Relaxed structures from a DFT study of these cases:
- Ge on In's site with added H near the interface of amorphous Al2O3 on bixbyite In2O3(001)
- Ge on In's site near the interface of amorphous Al2O3 on bixbyite In2O3(001)

They can include metastable forms and reference structures, such as a clean host or a free molecule. Learned potentials proposed many of the starting structures, and made any amorphous part.

A periodic cell (Al44HIn48O138, net moment 1 μB), relaxed in r2SCAN:
231
Lattice="10.1571 0 0 0 10.1571 0 0 0 26.5713" pbc="T T T"
O 6.481 4.033 0.12
O 1.969 4.52 0.256
O 3.883 9.484 0.336
In 2.68 7.775 0.928
In 0.089 4.979 1.049
In 0.212 9.837 1.044
In 7.878 2.703 1.094
In 7.6 7.765 1.115
In 5.293 0.589 1.232
In 2.708 2.797 1.236
In 5.343 5.437 1.249
O 9.312 1.25 2.069
O 1.201 6.443 2.124
O 6.314 9.113 2.109
O 4.2 4.048 2.263
O 4.007 6.803 2.318
O 9.072 8.666 2.445
O 1.721 9.171 2.388
O 3.669 1.344 2.543
O 8.752 4.148 2.451
O 6.795 6.353 2.498
O 6.508 1.756 2.611
O 1.387 3.641 2.692
In 7.827 0.13 3.305
In 2.659 5.26 3.31
In 9.961 2.68 3.65
In 0.479 7.77 3.627
In 5.515 7.793 3.633
In 4.926 2.669 3.767
In 2.66 0.145 3.969
In 7.812 5.248 4.017
O 1.319 1.684 4.792
O 6.452 3.708 4.801
O 9.108 6.824 4.787
O 3.998 8.726 4.751
O 6.78 9.22 4.843
O 8.732 1.278 4.854
O 1.729 6.351 4.872
O 3.676 4.147 4.982
O 9.197 4.035 5.243
O 6.333 6.487 5.192
O 1.243 9.108 5.194
O 4.077 1.349 5.287
In 0.136 0.488 6.207
In 2.6 2.708 6.151
In 7.766 2.699 6.205
In 5.267 4.978 6.164
In 0.136 5.594 6.205
In 2.666 7.773 6.196
In 7.758 7.804 6.19
In 5.214 9.97 6.207
O 6.337 1.365 7.189
O 1.257 4.066 7.204
O 4.072 6.355 7.22
O 9.179 9.12 7.179
O 6.694 4.14 7.547
O 8.703 6.352 7.541
O 3.63 9.171 7.543
O 1.712 1.294 7.573
O 9.094 1.734 7.629
O 1.304 6.853 7.629
O 6.397 8.745 7.617
O 3.838 3.487 7.928
In 7.755 0.146 8.405
In 2.58 5.33 8.474
H 3.422 2.899 8.596
In 0.467 2.698 8.764
In 5.698 2.666 8.823
In 4.859 7.787 8.761
In 9.923 7.786 8.773
In 2.652 0.136 9.1
In 7.753 5.258 9.093
O 6.401 6.821 9.85
O 4.005 1.752 9.901
O 9.093 3.664 9.866
O 1.316 8.746 9.902
O 8.712 9.205 9.947
O 6.817 1.245 9.981
O 1.698 4.115 9.989
O 3.616 6.399 9.979
O 6.384 4.06 10.325
O 9.18 6.432 10.335
O 4.079 9.164 10.322
O 1.245 1.357 10.353
In 5.179 0.525 11.348
In 7.799 2.708 11.318
In 0.125 4.88 11.315
In 5.238 5.602 11.295
In 2.675 7.832 11.327
In 7.715 7.79 11.299
In 0.109 9.993 11.32
In 2.659 2.662 11.38
O 4.128 4.026 12.17
O 1.222 6.43 12.349
O 6.269 9.127 12.253
O 9.179 1.369 12.4
O 6.412 1.812 12.647
O 6.793 6.359 12.619
O 8.751 4.121 12.658
O 4.022 6.872 12.697
O 9.084 8.766 12.658
O 1.671 9.195 12.68
O 3.619 1.294 12.85
O 1.345 3.647 12.765
In 7.664 0.127 13.45
In 2.722 5.27 13.387
In 0.39 7.736 13.816
In 4.918 2.739 13.872
In 9.986 2.729 13.945
In 5.506 7.743 13.95
In 7.863 5.314 14.168
In 2.558 0.059 14.303
O 3.802 4.242 14.816
O 8.908 6.986 14.892
O 6.97 8.962 14.907
O 4.151 9.033 15.02
O 1.062 1.412 15.097
O 6.713 3.57 15.097
O 8.678 1.125 15.217
O 5.797 1.236 15.213
O 2.129 6.291 15.249
O 6.091 6.143 15.268
O 9.334 4.17 15.354
O 1.101 8.902 15.46
Al 7.247 1.999 15.797
Al 7.998 8.08 15.969
Al 4.777 0.13 16.102
Al 10.134 0.176 16.11
O 3.344 1.162 16.278
Al 6.03 4.739 16.274
Al 3.053 4.933 16.288
O 1.598 3.873 16.428
Al 1.916 2.092 16.738
Al 0.055 4.78 16.736
Al 1.679 7.316 16.669
O 9.135 9.066 16.943
O 4.628 4.089 17.123
O 0.12 6.512 17.212
O 7.468 4.873 17.401
O 7.062 7.599 17.37
O 0.628 1.082 17.544
O 7.302 2.059 17.562
O 2.862 6.13 17.638
O 5.579 9.89 17.594
O 1.47 8.511 18.03
O 9.766 3.939 18.33
Al 8.004 3.467 18.422
Al 7.593 6.316 18.412
Al 9.873 8.129 18.372
O 2.453 2.775 18.477
Al 4.173 3.198 18.563
Al 5.858 8.293 18.587
Al 6.517 0.808 18.721
O 4.146 8 18.991
Al 0.76 0.702 19.281
O 5.017 1.812 19.381
Al 1.098 3.586 19.363
Al 3.376 6.228 19.395
O 6.207 6.589 19.406
Al 2.601 8.717 19.362
O 8.905 6.948 19.457
O 6.822 9.403 19.608
O 9.748 9.529 19.621
O 6.933 3.907 19.724
O 4.289 4.566 19.657
O 2.462 0.27 19.769
O 7.725 1.445 20.038
O 0.307 2.189 20.176
O 1.885 4.867 20.275
O 2.108 7.318 20.298
Al 5.946 5.31 20.6
Al 8.241 9.831 20.664
Al 3.939 1.015 20.772
Al 6.494 2.564 20.915
O 4.293 6.264 21.217
Al 8.571 6.781 21.26
Al 3.691 4.247 21.421
O 3.108 2.48 21.511
Al 9.269 2.267 21.566
Al 1.665 6.166 21.641
O 5.543 1.222 21.732
O 7.313 5.674 21.737
O 5.451 3.942 21.789
O 7.904 8.369 21.799
O 3.746 9.498 21.771
O 9.174 0.537 22.019
O 10.056 6.115 22.005
O 7.764 2.947 22.105
Al 3.995 7.723 22.193
O 0.156 3.389 22.508
O 2.509 4.678 22.71
Al 1.838 2.857 22.814
O 1.5 0.974 22.934
O 2.404 7.356 22.859
Al 6.941 4.237 23.081
Al 2.942 0 23.198
Al 6.948 8.297 23.338
Al 0.015 0.079 23.394
Al 9.957 4.952 23.403
Al 5.739 1.19 23.476
O 5.225 7.746 23.487
O 0.116 8.572 23.94
O 6.909 10.026 23.972
O 4.117 0.927 24.12
O 6.171 2.735 24.16
O 8.433 4.67 24.167
O 6.125 5.395 24.161
O 7.954 7.375 24.426
Al 1.761 7.712 24.535
O 1.677 3.144 24.596
O 0.858 5.872 24.56
O 2.497 9.361 24.654
O 9.505 1.06 24.774
Al 4.837 6.368 24.883
Al 2.337 4.868 25.133
O 4.118 4.596 25.305
Al 7.491 5.799 25.253
Al 7.936 0.361 25.363
O 3.142 6.821 25.437
Al 9.454 7.774 25.379
Al 0.482 2.255 25.567
Al 5.275 3.28 25.568
Al 3.234 0.484 25.744
O 6.027 6.741 26.279
O 0.882 8.073 26.309
O 8.618 9.153 26.288
O 4.227 2.023 26.43
O 1.603 1.177 26.524
O 6.951 1.182 26.502
O 9.601 3.236 26.541
O 8.797 6.344 26.528

A periodic cell (Al44HIn48O138, charge -1), relaxed in r2SCAN:
231
Lattice="10.1571 0 0 0 10.1571 0 0 0 26.5713" pbc="T T T"
O 6.509 4.027 0.097
O 1.933 4.504 0.204
O 3.865 9.434 0.328
In 2.651 7.736 0.929
In 7.861 2.676 1.121
In 0.078 4.937 1.059
In 7.595 7.732 1.15
In 0.197 9.806 1.069
In 5.264 0.545 1.248
In 2.69 2.787 1.2
In 5.337 5.419 1.237
O 9.297 1.223 2.083
O 1.181 6.423 2.122
O 6.298 9.079 2.129
O 4.196 4.007 2.173
O 3.995 6.776 2.308
O 1.712 9.14 2.397
O 3.636 1.323 2.512
O 8.729 4.124 2.474
O 6.781 6.316 2.517
O 9.067 8.64 2.467
O 6.49 1.723 2.609
O 1.347 3.626 2.64
In 7.816 0.111 3.332
In 2.642 5.238 3.289
In 4.908 2.672 3.737
In 9.961 2.67 3.68
In 0.48 7.744 3.663
In 5.513 7.742 3.675
In 2.666 0.122 3.976
In 7.803 5.22 4.069
O 1.335 1.681 4.797
O 6.45 3.666 4.808
O 3.649 4.138 4.82
O 9.107 6.803 4.811
O 3.997 8.694 4.756
O 6.785 9.179 4.85
O 8.731 1.272 4.863
O 1.729 6.347 4.87
O 4.094 1.302 5.214
O 6.328 6.429 5.228
O 1.25 9.1 5.206
O 9.22 4.028 5.269
In 0.146 0.489 6.225
In 2.663 2.686 6.158
In 5.219 4.879 6.207
In 2.677 7.753 6.238
In 7.753 7.774 6.226
In 5.231 9.988 6.215
In 7.764 2.701 6.256
In 0.187 5.578 6.257
O 6.328 1.382 7.194
O 1.314 4.05 7.222
O 4.127 6.421 7.198
O 9.177 9.123 7.178
O 4.055 3.545 7.458
O 3.64 9.22 7.534
O 1.711 1.271 7.564
O 9.125 1.737 7.639
O 6.808 4.156 7.577
O 8.752 6.369 7.56
O 6.408 8.762 7.618
O 1.365 6.802 7.665
In 7.735 0.196 8.407
In 2.833 5.168 8.495
In 0.53 2.716 8.758
In 4.853 7.829 8.757
In 9.98 7.8 8.759
In 5.534 2.847 8.852
In 2.694 0.201 9.106
In 7.816 5.256 9.111
H 4.383 4.414 9.606
O 6.413 6.836 9.811
O 6.797 1.335 9.939
O 4.016 1.756 9.946
O 9.188 3.68 9.873
O 1.319 8.817 9.891
O 8.71 9.232 9.933
O 1.728 4.148 10.021
O 3.55 6.574 9.964
O 9.223 6.467 10.342
O 4.102 9.222 10.328
O 1.266 1.398 10.369
O 6.562 4.094 10.418
In 5.201 5.577 11.168
In 5.229 0.569 11.313
In 7.871 2.708 11.293
In 0.185 4.918 11.312
In 7.718 7.791 11.267
In 2.68 7.9 11.328
In 0.115 10.02 11.289
In 2.708 2.723 11.355
O 6.297 9.15 12.224
O 4.166 4.052 12.252
O 9.226 1.385 12.408
O 1.253 6.461 12.38
O 6.468 1.816 12.64
O 6.789 6.362 12.584
O 9.095 8.779 12.64
O 8.835 4.139 12.667
O 4.035 6.902 12.677
O 1.667 9.236 12.685
O 1.434 3.686 12.823
O 3.643 1.34 12.873
In 7.693 0.142 13.428
In 2.786 5.321 13.428
In 4.967 2.776 13.832
In 0.398 7.767 13.809
In 10.035 2.763 13.938
In 5.532 7.761 13.886
In 7.895 5.333 14.132
In 2.57 0.099 14.288
O 4.059 4.458 14.9
O 8.939 6.992 14.895
O 6.969 8.991 14.879
O 6.739 3.597 15.042
O 4.167 9.07 14.997
O 1.067 1.425 15.115
O 8.685 1.128 15.217
O 5.802 1.297 15.203
O 6.206 6.237 15.274
O 2.121 6.285 15.279
O 9.356 4.165 15.377
O 1.125 8.912 15.472
Al 7.27 2.034 15.78
Al 7.952 8.055 15.932
Al 4.783 0.183 16.063
Al 10.121 0.17 16.104
Al 5.903 4.748 16.133
O 3.346 1.19 16.298
Al 3.095 4.984 16.331
O 1.659 3.895 16.437
Al 0.089 4.787 16.739
Al 1.706 7.356 16.678
Al 1.906 2.092 16.761
O 9.113 9.036 16.911
O 4.628 4.077 17.186
O 0.175 6.505 17.248
O 7.387 4.882 17.342
O 7.017 7.651 17.372
O 0.603 1.072 17.548
O 5.619 9.976 17.541
O 7.319 2.081 17.553
O 3.029 6.249 17.623
O 1.415 8.527 18.054
O 9.751 3.946 18.325
Al 9.811 8.083 18.337
Al 7.967 3.528 18.373
Al 7.414 6.296 18.369
O 2.406 2.76 18.511
Al 5.834 8.421 18.498
Al 4.124 3.199 18.598
Al 6.524 0.856 18.713
O 4.154 8.213 18.985
O 5.92 6.493 19.249
Al 0.702 0.661 19.279
Al 3.769 6.4 19.33
O 4.989 1.814 19.403
Al 1.04 3.541 19.409
O 8.744 6.918 19.416
Al 2.538 8.705 19.383
O 6.791 9.416 19.594
O 9.691 9.478 19.625
O 6.892 3.909 19.706
O 4.19 4.564 19.707
O 2.39 0.249 19.812
O 7.689 1.434 20.056
O 0.234 2.138 20.178
O 2.209 7.197 20.22
O 1.769 4.676 20.496
Al 5.893 5.278 20.619
Al 8.194 9.823 20.671
Al 3.912 0.978 20.784
Al 6.452 2.552 20.91
O 4.386 6.334 21.218
Al 8.527 6.776 21.236
Al 3.595 4.184 21.429
O 3.076 2.415 21.549
Al 9.231 2.25 21.579
Al 1.637 6.147 21.576
O 5.524 1.194 21.741
O 7.266 5.68 21.694
O 5.399 3.917 21.785
O 7.851 8.356 21.796
O 3.713 9.481 21.782
O 9.122 0.519 22.034
O 10.02 6.125 21.97
O 7.727 2.953 22.093
Al 3.982 7.72 22.223
O 0.125 3.366 22.534
Al 1.805 2.82 22.844
O 2.571 4.626 22.846
O 2.361 7.327 22.811
O 1.448 0.941 22.943
Al 6.891 4.209 23.09
Al 2.901 10.147 23.199
Al 10.125 0.052 23.405
Al 9.915 4.954 23.378
Al 6.918 8.277 23.356
Al 5.708 1.165 23.484
O 5.193 7.75 23.529
O 0.082 8.545 23.942
O 6.883 10.005 23.989
O 4.084 0.899 24.121
O 8.394 4.66 24.147
O 6.093 5.391 24.144
O 6.14 2.715 24.16
O 7.931 7.35 24.432
O 0.823 5.854 24.53
Al 1.727 7.67 24.509
O 1.659 3.076 24.618
O 2.475 9.319 24.641
O 9.468 1.028 24.789
Al 4.814 6.347 24.895
Al 2.338 4.826 25.065
Al 7.459 5.767 25.266
Al 7.905 0.33 25.387
O 4.126 4.572 25.371
O 3.111 6.784 25.395
Al 9.43 7.742 25.391
Al 0.452 2.215 25.583
Al 5.272 3.243 25.596
Al 3.212 0.44 25.746
O 6.012 6.724 26.279
O 0.861 8.045 26.308
O 8.593 9.122 26.307
O 4.214 1.976 26.422
O 1.577 1.129 26.528
O 6.919 1.165 26.512
O 9.57 3.2 26.548
O 8.775 6.316 26.536

A periodic cell (Al44HIn48O138, charge -1), relaxed in r2SCAN:
231
Lattice="10.1571 0 0 0 10.1571 0 0 0 26.5713" pbc="T T T"
O 6.488 4.041 0.105
O 1.954 4.503 0.23
O 3.884 9.473 0.326
In 2.674 7.77 0.943
In 7.868 2.698 1.111
In 0.091 4.953 1.074
In 7.603 7.756 1.137
In 0.209 9.836 1.057
In 5.281 0.578 1.246
In 2.705 2.794 1.229
In 5.347 5.438 1.257
O 9.305 1.246 2.072
O 1.207 6.438 2.112
O 6.306 9.099 2.118
O 4.2 4.033 2.215
O 4.007 6.795 2.322
O 9.074 8.663 2.448
O 1.725 9.175 2.376
O 3.657 1.341 2.532
O 8.73 4.141 2.459
O 6.792 6.344 2.513
O 6.494 1.747 2.611
O 1.352 3.654 2.643
In 7.817 0.125 3.315
In 2.657 5.238 3.327
In 0.483 7.754 3.63
In 9.976 2.683 3.676
In 5.513 7.768 3.669
In 4.904 2.679 3.776
In 2.654 0.16 3.988
In 7.786 5.224 4.054
O 3.996 8.732 4.745
O 8.727 1.276 4.847
O 1.348 1.712 4.787
O 6.444 3.68 4.817
O 9.097 6.815 4.78
O 6.787 9.19 4.84
O 3.639 4.116 4.897
O 1.734 6.372 4.858
O 9.204 4.038 5.231
O 6.313 6.441 5.221
O 1.234 9.091 5.153
O 4.096 1.329 5.274
In 0.121 0.462 6.174
In 7.793 2.711 6.24
In 5.217 4.906 6.232
In 0.16 5.604 6.203
In 2.667 7.796 6.224
In 7.747 7.773 6.214
In 5.23 9.969 6.216
In 2.672 2.66 6.282
O 1.267 4.084 7.145
O 6.349 1.367 7.174
O 4.087 6.445 7.183
O 9.164 9.109 7.164
O 1.688 1.056 7.438
O 8.739 6.362 7.545
O 3.67 9.205 7.55
O 9.137 1.744 7.635
O 4.089 3.688 7.628
O 6.827 4.135 7.553
O 1.338 6.836 7.638
O 6.419 8.755 7.621
In 7.774 0.179 8.399
In 2.676 5.225 8.444
In 4.864 7.801 8.75
In 0.56 2.7 8.758
H 2.415 2.714 8.799
In 5.594 2.709 8.777
In 9.956 7.792 8.76
In 2.671 0.2 9.1
In 7.792 5.243 9.092
O 6.427 6.832 9.829
O 6.819 1.282 9.943
O 9.148 3.656 9.866
O 3.67 6.401 9.948
O 1.328 8.754 9.895
O 8.728 9.222 9.938
O 4.075 1.727 9.967
O 1.705 4.382 10.136
O 6.387 4.07 10.308
O 9.171 6.459 10.336
O 4.075 9.161 10.322
O 1.249 1.338 10.419
In 5.192 0.534 11.339
In 2.664 2.744 11.28
In 7.807 2.705 11.268
In 0.103 4.928 11.345
In 5.254 5.616 11.268
In 2.675 7.814 11.289
In 7.716 7.809 11.271
In 0.12 9.988 11.325
O 4.146 4.045 12.166
O 6.276 9.138 12.245
O 9.175 1.374 12.405
O 1.218 6.456 12.39
O 6.433 1.823 12.643
O 6.797 6.38 12.613
O 8.74 4.125 12.653
O 4.022 6.879 12.685
O 9.079 8.773 12.659
O 1.679 9.185 12.682
O 1.367 3.644 12.79
O 3.615 1.326 12.852
In 7.667 0.142 13.438
In 2.727 5.271 13.372
In 4.915 2.751 13.836
In 0.392 7.76 13.818
In 9.996 2.734 13.922
In 5.505 7.758 13.925
In 7.866 5.326 14.155
In 2.567 0.084 14.268
O 3.844 4.284 14.818
O 8.911 6.994 14.898
O 6.964 8.978 14.899
O 4.148 9.049 15.012
O 1.065 1.413 15.101
O 6.717 3.584 15.086
O 8.679 1.129 15.223
O 5.792 1.256 15.212
O 9.34 4.173 15.348
O 6.105 6.171 15.267
O 2.132 6.292 15.258
O 1.108 8.908 15.47
Al 7.247 2.012 15.784
Al 7.985 8.088 15.957
Al 4.774 0.145 16.093
Al 10.133 0.182 16.102
Al 6.01 4.748 16.243
O 3.348 1.175 16.3
Al 3.055 4.95 16.279
O 1.608 3.879 16.43
Al 1.912 2.093 16.73
Al 0.063 4.79 16.721
Al 1.679 7.333 16.659
O 9.129 9.069 16.938
O 4.628 4.099 17.128
O 0.125 6.519 17.215
O 7.45 4.884 17.389
O 7.057 7.615 17.37
O 0.622 1.087 17.543
O 7.3 2.066 17.557
O 2.868 6.143 17.641
O 5.575 9.899 17.589
O 1.464 8.518 18.035
O 9.76 3.948 18.32
Al 7.995 3.485 18.401
Al 7.579 6.323 18.4
Al 9.867 8.128 18.36
O 2.445 2.776 18.482
Al 4.164 3.199 18.555
Al 5.851 8.304 18.58
Al 6.516 0.815 18.712
O 4.143 8.013 18.998
Al 0.754 0.702 19.274
O 5.015 1.818 19.383
Al 1.087 3.588 19.355
Al 3.382 6.236 19.39
O 6.195 6.591 19.399
Al 2.594 8.72 19.364
O 8.892 6.949 19.451
O 6.814 9.408 19.607
O 9.741 9.528 19.619
O 6.931 3.907 19.718
O 4.28 4.565 19.657
O 2.455 0.272 19.773
O 7.72 1.443 20.041
O 0.297 2.189 20.169
O 1.873 4.862 20.278
O 2.106 7.315 20.297
Al 5.94 5.308 20.593
Al 8.234 9.83 20.661
Al 3.934 1.016 20.769
Al 6.485 2.563 20.908
O 4.291 6.266 21.215
Al 8.562 6.781 21.252
Al 3.681 4.245 21.416
O 3.101 2.477 21.51
Al 9.255 2.265 21.553
Al 1.657 6.164 21.638
O 5.538 1.22 21.731
O 7.305 5.674 21.731
O 5.443 3.942 21.783
O 7.896 8.367 21.798
O 3.74 9.495 21.768
O 9.164 0.537 22.018
O 10.046 6.116 21.997
O 7.753 2.947 22.101
Al 3.989 7.721 22.194
O 0.144 3.389 22.494
O 2.502 4.677 22.708
Al 1.824 2.853 22.805
O 1.49 0.969 22.925
O 2.396 7.355 22.857
Al 6.932 4.236 23.08
Al 2.933 10.155 23.194
Al 6.944 8.292 23.342
Al 0.005 0.077 23.395
Al 9.947 4.951 23.397
Al 5.734 1.187 23.475
O 5.219 7.745 23.485
O 0.105 8.571 23.94
O 6.905 10.022 23.974
O 4.11 0.921 24.113
O 6.163 2.733 24.157
O 8.425 4.667 24.164
O 6.121 5.398 24.156
O 7.948 7.369 24.43
O 0.851 5.87 24.547
Al 1.753 7.708 24.538
O 1.661 3.137 24.582
O 2.49 9.358 24.649
O 9.496 1.058 24.774
Al 4.83 6.36 24.885
Al 2.33 4.861 25.117
O 4.111 4.586 25.287
Al 7.483 5.787 25.265
Al 7.929 0.358 25.371
O 3.136 6.815 25.433
Al 9.446 7.77 25.387
Al 0.473 2.255 25.569
Al 5.272 3.276 25.57
Al 3.232 0.479 25.743
O 6.019 6.736 26.279
O 0.878 8.069 26.303
O 8.61 9.149 26.294
O 4.223 2.014 26.42
O 1.598 1.173 26.516
O 6.94 1.182 26.504
O 9.584 3.229 26.539
O 8.791 6.34 26.535

A periodic cell (Al44HIn48O138, charge -1), relaxed in r2SCAN:
231
Lattice="10.1571 0 0 0 10.1571 0 0 0 26.5713" pbc="T T T"
O 6.505 4.027 0.108
O 1.947 4.499 0.204
O 3.878 9.444 0.329
In 2.66 7.743 0.936
In 7.869 2.682 1.121
In 0.092 4.94 1.058
In 7.598 7.735 1.143
In 0.205 9.816 1.062
In 2.704 2.793 1.214
In 5.334 5.419 1.243
In 5.271 0.556 1.255
O 9.302 1.228 2.078
O 1.2 6.421 2.114
O 6.303 9.082 2.123
O 4.199 4.017 2.216
O 4 6.778 2.317
O 1.722 9.155 2.381
O 3.649 1.33 2.533
O 8.736 4.13 2.462
O 6.781 6.323 2.512
O 9.069 8.645 2.454
O 6.49 1.73 2.617
O 1.354 3.64 2.635
In 7.815 0.111 3.319
In 2.654 5.225 3.325
In 0.483 7.74 3.633
In 9.979 2.673 3.674
In 5.508 7.75 3.668
In 4.901 2.667 3.776
In 2.652 0.148 3.987
In 7.786 5.212 4.052
O 3.997 8.72 4.747
O 1.348 1.704 4.791
O 6.443 3.669 4.82
O 9.097 6.803 4.785
O 6.786 9.177 4.844
O 8.729 1.266 4.85
O 3.639 4.107 4.899
O 1.736 6.36 4.861
O 9.206 4.028 5.234
O 6.315 6.43 5.223
O 1.236 9.082 5.158
O 4.095 1.318 5.276
In 0.124 0.455 6.176
In 7.795 2.701 6.24
In 5.219 4.896 6.232
In 0.161 5.594 6.206
In 2.67 7.786 6.226
In 7.749 7.764 6.215
In 5.233 9.959 6.216
In 2.674 2.653 6.282
O 6.352 1.359 7.176
O 1.271 4.076 7.152
O 4.091 6.437 7.188
O 9.167 9.101 7.168
O 1.689 1.052 7.445
O 8.744 6.356 7.55
O 9.14 1.738 7.64
O 4.092 3.679 7.631
O 6.832 4.128 7.558
O 1.343 6.827 7.643
O 6.423 8.747 7.625
O 3.673 9.197 7.554
In 7.777 0.171 8.401
In 2.681 5.218 8.449
In 0.565 2.69 8.761
H 2.419 2.713 8.81
In 5.601 2.704 8.779
In 4.869 7.794 8.753
In 9.963 7.787 8.763
In 2.677 0.196 9.104
In 7.798 5.238 9.096
O 6.436 6.829 9.835
O 6.829 1.28 9.943
O 9.16 3.655 9.872
O 1.335 8.749 9.901
O 8.736 9.218 9.944
O 4.081 1.727 9.974
O 3.678 6.396 9.955
O 1.716 4.381 10.149
O 6.394 4.067 10.315
O 9.181 6.455 10.341
O 4.082 9.159 10.326
O 1.257 1.334 10.427
In 5.202 0.532 11.338
In 2.67 2.744 11.287
In 7.82 2.704 11.269
In 5.265 5.617 11.275
In 2.683 7.811 11.295
In 7.728 7.804 11.277
In 0.128 9.982 11.332
In 0.116 4.931 11.355
O 4.152 4.049 12.18
O 6.286 9.137 12.246
O 9.189 1.374 12.411
O 1.23 6.457 12.404
O 6.443 1.823 12.634
O 6.81 6.376 12.621
O 8.758 4.124 12.663
O 4.031 6.882 12.692
O 9.092 8.767 12.671
O 1.689 9.185 12.693
O 1.39 3.647 12.815
O 3.622 1.335 12.861
In 7.678 0.145 13.436
In 2.741 5.277 13.395
In 4.932 2.765 13.824
In 0.41 7.759 13.839
In 10.007 2.736 13.932
In 5.512 7.762 13.927
In 7.888 5.327 14.168
In 2.566 0.097 14.273
O 3.93 4.351 14.844
O 8.931 6.99 14.92
O 6.971 8.982 14.892
O 4.156 9.067 15.014
O 1.069 1.423 15.121
O 6.734 3.589 15.071
O 8.685 1.127 15.228
O 5.801 1.278 15.193
O 6.137 6.192 15.28
O 2.126 6.294 15.275
O 9.365 4.173 15.367
O 1.127 8.917 15.487
Al 7.259 2.02 15.784
Al 7.98 8.083 15.95
Al 4.777 0.181 16.074
Al 10.136 0.179 16.114
Al 5.977 4.738 16.21
O 3.353 1.198 16.311
Al 3.09 4.978 16.302
O 1.648 3.9 16.458
Al 0.089 4.791 16.742
Al 1.719 7.352 16.684
Al 1.911 2.099 16.759
O 9.127 9.055 16.934
O 4.633 4.083 17.159
O 0.178 6.511 17.255
O 7.431 4.882 17.368
O 7.038 7.638 17.369
O 5.623 9.961 17.546
O 0.612 1.082 17.558
O 7.312 2.082 17.556
O 3.024 6.234 17.62
O 1.437 8.528 18.059
O 9.761 3.945 18.334
Al 7.989 3.506 18.397
Al 7.463 6.306 18.388
Al 9.838 8.094 18.351
O 2.421 2.761 18.513
Al 5.849 8.4 18.509
Al 4.137 3.202 18.582
Al 6.526 0.849 18.715
O 4.164 8.191 18.988
Al 0.72 0.672 19.286
Al 3.735 6.388 19.331
O 5.972 6.51 19.266
O 5 1.818 19.397
Al 1.058 3.547 19.406
O 8.782 6.931 19.433
Al 2.555 8.711 19.39
O 6.808 9.414 19.595
O 9.713 9.488 19.634
O 6.904 3.912 19.71
O 4.212 4.569 19.69
O 2.41 0.256 19.812
O 7.699 1.441 20.048
O 0.25 2.148 20.185
O 2.207 7.206 20.228
O 1.793 4.691 20.482
Al 5.91 5.288 20.616
Al 8.21 9.829 20.671
Al 3.923 0.988 20.783
Al 6.464 2.558 20.911
O 4.384 6.329 21.212
Al 8.546 6.784 21.25
Al 3.611 4.196 21.419
O 3.09 2.426 21.546
Al 9.248 2.258 21.587
Al 1.653 6.146 21.591
O 5.536 1.201 21.738
O 7.282 5.684 21.699
O 5.411 3.925 21.782
O 7.866 8.364 21.8
O 3.727 9.486 21.781
O 9.133 0.527 22.036
O 10.036 6.126 21.98
O 7.74 2.957 22.093
Al 3.993 7.722 22.22
O 0.139 3.373 22.537
Al 1.821 2.828 22.841
O 2.577 4.64 22.832
O 2.376 7.335 22.818
O 1.462 0.947 22.938
Al 6.903 4.216 23.089
Al 2.914 10.15 23.2
Al 10.139 0.058 23.405
Al 9.929 4.957 23.387
Al 6.928 8.287 23.356
Al 5.718 1.172 23.484
O 5.205 7.754 23.523
O 0.093 8.55 23.939
O 6.893 10.014 23.988
O 4.095 0.907 24.122
O 8.405 4.665 24.149
O 6.105 5.397 24.145
O 6.15 2.723 24.159
O 7.94 7.358 24.43
O 0.838 5.856 24.534
Al 1.739 7.678 24.516
O 1.675 3.084 24.613
O 2.485 9.328 24.643
O 9.482 1.036 24.787
Al 4.824 6.351 24.896
Al 2.349 4.832 25.071
Al 7.47 5.777 25.264
Al 7.916 0.341 25.386
O 4.136 4.577 25.366
O 3.124 6.79 25.4
Al 9.439 7.751 25.39
Al 0.467 2.225 25.583
Al 5.28 3.247 25.596
Al 3.221 0.449 25.749
O 6.019 6.725 26.281
O 0.871 8.05 26.303
O 8.601 9.13 26.302
O 4.221 1.985 26.429
O 1.589 1.139 26.528
O 6.927 1.173 26.511
O 9.578 3.208 26.541
O 8.784 6.323 26.532
